Relaxed structures from a DFT study of gaseous AlFCl; name: chlorofluoroaluminium

They can include metastable forms and fragments. An ion may have rearranged or come apart. Learned potentials proposed many of the starting structures.

The neutral form of AlFCl (1 Al, 1 Cl and 1 F atoms, doublet), relaxed in ωB97X-D3(BJ):
3
pbc="F F F"
Al -0.564 -0.189 -0.272
F -0.874 0.745 1.057
Cl 1.438 -0.556 -0.785

The cation of AlFCl (1 Al, 1 Cl and 1 F atoms, charge +1, singlet), relaxed in ωB97X-D3(BJ):
3
pbc="F F F"
Al -0.086 0.057 0.079
F -1.139 0.742 1.064
Cl 1.225 -0.799 -1.143

The anion of AlFCl (1 Al, 1 Cl and 1 F atoms, charge -1, singlet), relaxed in ωB97X-D3(BJ):
3
pbc="F F F"
Al -0.759 -0.248 -0.384
F -0.757 0.725 1.039
Cl 1.516 -0.477 -0.655
